Crystal record: CeInOSe2 (P4/nmm)

CeInOSe2 was built from LaInOSe2 (Aem2; itself a constructed crystal) by replacing La by Ce.

Structure relaxed by PBEsol in the program VASP. Also run on that structure: r2SCAN+SOC (VASP). Relaxed separately: the machine-learned potential MACE-MPA-0.

Computing times, on virtual CPUs of a shared Intel Xeon server
Method | k-points | One run
PBEsol (VASP) | 2×8×8 | 4.5 min on 6 CPUs
TM (VASP) | 2×8×8 | 11 min on 4 CPUs
r2SCAN+SOC (VASP) | 2×8×8 | 20 min on 16 CPUs
MACE-MPA-0 | n/a | under 1 s on 1 CPU
One run is the wall time to compute the 10-atom cell from scratch, at fixed geometry with those k-points, plus any analysis of its bands, orbitals and charges, which differs between methods.

The density of states is a broadened average over interpolated bands, and can be 20% or more from the value at the Fermi level itself. The spins were started parallel, and another order may lie lower.

Formation energy (eV/atom): PBEsol gives −1.798, MACE-MPA-0 gives −1.848
Spin moment per atom (μB): PBEsol gives 0.09, r2SCAN+SOC gives 0.11
Volume per atom (Å³): PBEsol gives 20.97, MACE-MPA-0 gives 22.36
Bulk modulus (GPa): MACE-MPA-0 gives 61
Density of states at E_F (states/eV per atom): PBEsol gives 1.70, r2SCAN+SOC gives 0.72

It has no band gap in PBEsol, and the states at the Fermi level are mainly Ce f.

At 0 K, MACE-MPA-0 finds no imaginary vibration in a supercell of 40 atoms.

The crystal is tetragonal (P4/nmm). Its primitive cell in JSON:
{"lattice_angstrom": [[13.4347, 0.0, 0.0], [0.0, 2.7935, 2.7935], [0.0, -2.7935, 2.7935]], "species": ["O", "O", "Se", "Se", "Se", "Se", "In", "In", "Ce", "Ce"], "fractional": [[0.0, 0.7653, 0.7653], [0.0, 0.2653, 0.2653], [0.1926, 0.2653, 0.7653], [0.8074, 0.7653, 0.2653], [0.393, 0.7653, 0.2653], [0.607, 0.2653, 0.7653], [0.3928, 0.2653, 0.7653], [0.6072, 0.7653, 0.2653], [0.0914, 0.7653, 0.2653], [0.9086, 0.2653, 0.7653]]}